Relaxed structures: Fm-3m Pt(111) on P-6m2 WC(11-20)

13 cells of Pt(111) on 6 of WC(11-20), with [13-4] along [1-103]; the film is strained by +0.3% and −2.2% in the plane and +1.5% along its normal. The learned potential PET-MAD placed the film on the substrate, for up to three pairs of terminations. DFT then relaxed up to 6 Å on each side of the interface, with the rest of the substrate held and the rest of the film rigid, and the same atoms of each slab alone.

The interface (C48Pt78W48), relaxed in r2SCAN+rVV10:
174
Lattice="8.4986 5.0315 0 -8.4986 5.0315 0 0 0 38.4" pbc="T T F"
W -2.833 2.423 7.337
W 0 2.423 7.337
W 2.833 2.423 7.337
W -2.833 7.454 7.337
W 0 7.454 7.337
W 2.833 7.454 7.337
C -1.415 0.961 7.369
C 1.417 0.961 7.369
C -4.248 5.992 7.369
C -1.416 5.992 7.369
C 1.417 5.992 7.369
C 4.25 5.992 7.369
W 0.001 0.006 8.634
W -5.665 5.037 8.634
W -2.832 5.037 8.634
W 0.001 5.037 8.634
W 2.834 5.037 8.634
W 5.667 5.038 8.634
C -4.25 3.365 8.665
C -1.417 3.365 8.665
C 1.415 3.365 8.665
C 4.248 3.365 8.665
C -1.417 8.396 8.665
C 1.415 8.396 8.665
W -2.833 2.526 10.135
W 0 2.526 10.135
W 2.833 2.526 10.135
C -7.084 5.867 10.135
C -4.251 5.867 10.135
C -1.418 5.867 10.135
C 1.415 5.867 10.135
C 4.248 5.867 10.135
C 7.08 5.867 10.135
W -2.833 7.557 10.135
W 0 7.557 10.135
W 2.833 7.557 10.135
W 0.001 0 11.579
C -4.252 3.351 11.584
C -1.419 3.351 11.584
C 1.414 3.351 11.584
C 4.247 3.351 11.584
W -5.665 5.031 11.579
W -2.832 5.031 11.579
W 0.001 5.031 11.579
W 2.834 5.031 11.579
W 5.667 5.031 11.579
C -1.419 8.382 11.584
C 1.414 8.382 11.584
C -1.415 0.838 13.026
C 1.419 0.843 13.03
W -2.832 2.517 13.039
W 0 2.519 13.041
W 2.832 2.519 13.044
C -4.248 5.874 13.03
C -1.417 5.872 13.03
C 1.416 5.873 13.033
C 4.25 5.871 13.031
W -2.833 7.548 13.041
W 0 7.549 13.043
W 2.834 7.55 13.043
C -4.24 3.352 14.491
C -1.415 3.352 14.486
C 1.415 3.361 14.5
C 4.245 3.353 14.499
W -8.494 5.029 14.473
W -5.662 5.04 14.478
W -2.834 5.034 14.479
W 0 5.039 14.483
W 2.833 5.036 14.483
W 5.666 5.022 14.47
C -1.418 8.379 14.489
C 1.418 8.386 14.496
C 1.426 0.857 15.934
W -2.824 2.51 15.947
C -4.256 5.89 15.941
C -1.421 5.887 15.927
C 7.09 5.85 15.905
W -0.001 2.526 15.957
W 2.825 2.535 15.963
C 1.417 5.9 15.955
C 4.255 5.868 15.967
W -2.841 7.559 15.966
W 0.008 7.553 15.967
W 2.839 7.553 15.957
C -1.402 3.466 17.238
C -4.227 3.433 17.262
C 1.371 3.534 17.284
C 4.21 3.476 17.302
W -8.461 5.013 17.346
W -5.667 5.045 17.341
C -1.422 8.485 17.272
C 1.476 8.488 17.342
W -2.85 5 17.357
W 2.815 5.03 17.367
W 5.706 5.016 17.358
W -0.036 5.065 17.364
Pt -1.102 2.034 18.661
Pt -2.162 7.371 18.785
Pt -3.743 2.894 19.169
Pt 3.795 3.156 19.302
Pt 1.533 1.103 19.377
Pt 1.108 3.713 19.379
Pt 2.061 8.479 19.391
Pt -4.279 5.572 19.52
Pt -1.62 4.702 19.646
Pt 0.29 6.523 19.56
Pt 2.944 5.945 19.678
Pt 5.527 5.304 19.824
Pt -0.477 9.377 19.779
Pt 0.507 2.425 21.728
Pt -5.377 6.716 21.744
Pt -2.106 3.187 21.786
Pt 5.099 3.571 21.84
Pt -4.733 3.995 21.752
Pt 2.492 4.336 21.835
Pt -2.753 5.912 21.836
Pt -7.346 4.771 21.889
Pt -0.112 5.088 21.899
Pt 1.797 7.101 21.884
Pt -0.834 7.782 21.886
Pt 7.057 5.585 21.97
Pt 4.411 6.374 21.966
Pt 2.04 2.825 24.114
Pt -0.578 3.589 24.136
Pt -3.209 4.37 24.13
Pt -5.811 5.17 24.117
Pt -3.857 7.069 24.118
Pt 0.077 0.922 24.172
Pt -2.557 1.69 24.186
Pt 6.592 3.974 24.169
Pt 3.989 4.757 24.172
Pt 1.388 5.534 24.169
Pt -1.238 6.287 24.177
Pt 3.313 7.514 24.165
Pt 0.707 8.261 24.171
Pt 1.567 1.266 26.436
Pt -1.048 2.04 26.436
Pt -3.663 2.814 26.436
Pt 3.528 3.201 26.436
Pt 0.913 3.975 26.436
Pt -1.702 4.749 26.436
Pt 5.489 5.136 26.436
Pt -4.317 5.523 26.436
Pt 2.875 5.91 26.436
Pt 0.26 6.684 26.436
Pt -2.355 7.458 26.436
Pt 2.221 8.619 26.436
Pt -0.394 9.393 26.436
Pt 0.482 2.427 28.717
Pt -2.133 3.201 28.717
Pt 5.058 3.588 28.717
Pt -4.748 3.976 28.717
Pt 2.443 4.362 28.717
Pt -7.363 4.75 28.717
Pt -0.172 5.137 28.717
Pt 7.019 5.524 28.717
Pt -2.787 5.911 28.717
Pt 4.404 6.298 28.717
Pt -5.402 6.685 28.717
Pt 1.789 7.072 28.717
Pt -0.826 7.846 28.717
Pt 0.048 0.882 31.038
Pt -2.567 1.656 31.038
Pt 2.009 2.817 31.038
Pt -0.606 3.591 31.038
Pt 6.585 3.978 31.038
Pt -3.221 4.365 31.038
Pt 3.97 4.752 31.038
Pt -5.836 5.139 31.038
Pt 1.355 5.526 31.038
Pt -1.26 6.3 31.038
Pt -3.874 7.074 31.038
Pt 3.317 7.461 31.038
Pt 0.702 8.235 31.038

The strained slab of Fm-3m Pt(111) alone (Pt78), relaxed in r2SCAN+rVV10:
78
Lattice="8.4986 5.0315 0 -8.4986 5.0315 0 0 0 25.6" pbc="T T F"
Pt 1.609 1.284 7.085
Pt -1.006 2.058 7.084
Pt -3.62 2.832 7.084
Pt 3.571 3.219 7.084
Pt 0.956 3.994 7.084
Pt -1.659 4.768 7.084
Pt 5.532 5.154 7.084
Pt -4.274 5.542 7.084
Pt 2.917 5.929 7.084
Pt 0.302 6.703 7.084
Pt -2.313 7.477 7.084
Pt 2.263 8.638 7.084
Pt -0.352 9.412 7.084
Pt 0.525 2.428 9.394
Pt -2.09 3.202 9.393
Pt 5.101 3.589 9.393
Pt -4.705 3.976 9.393
Pt 2.486 4.363 9.393
Pt -7.32 4.75 9.394
Pt -0.129 5.137 9.393
Pt 7.062 5.524 9.393
Pt -2.744 5.912 9.393
Pt 4.447 6.298 9.393
Pt -5.359 6.686 9.394
Pt 1.832 7.072 9.393
Pt -0.783 7.847 9.393
Pt 0.102 0.879 11.669
Pt -2.513 1.653 11.669
Pt 2.063 2.815 11.669
Pt -0.552 3.589 11.669
Pt 6.64 3.976 11.669
Pt -3.166 4.363 11.669
Pt 4.025 4.75 11.669
Pt -5.781 5.137 11.669
Pt 1.41 5.524 11.669
Pt -1.205 6.298 11.668
Pt -3.82 7.072 11.669
Pt 3.371 7.459 11.669
Pt 0.756 8.233 11.669
Pt 1.624 1.268 13.94
Pt -0.991 2.042 13.94
Pt -3.606 2.817 13.94
Pt 3.585 3.204 13.94
Pt 0.97 3.978 13.94
Pt -1.645 4.752 13.94
Pt 5.546 5.139 13.94
Pt -4.26 5.526 13.94
Pt 2.931 5.913 13.94
Pt 0.316 6.687 13.94
Pt -2.299 7.461 13.94
Pt 2.277 8.622 13.94
Pt -0.338 9.396 13.94
Pt 0.538 2.43 16.221
Pt -2.077 3.204 16.221
Pt 5.114 3.591 16.221
Pt -4.692 3.978 16.221
Pt 2.499 4.365 16.221
Pt -7.307 4.752 16.221
Pt -0.116 5.139 16.221
Pt 7.076 5.526 16.221
Pt -2.731 5.913 16.221
Pt 4.461 6.3 16.221
Pt -5.345 6.687 16.221
Pt 1.846 7.074 16.221
Pt -0.769 7.848 16.221
Pt 0.104 0.884 18.543
Pt -2.511 1.658 18.543
Pt 2.066 2.819 18.543
Pt -0.549 3.593 18.543
Pt 6.642 3.981 18.543
Pt -3.164 4.367 18.543
Pt 4.027 4.755 18.543
Pt -5.779 5.142 18.543
Pt 1.412 5.529 18.543
Pt -1.203 6.303 18.543
Pt -3.818 7.077 18.543
Pt 3.373 7.464 18.543
Pt 0.758 8.238 18.543
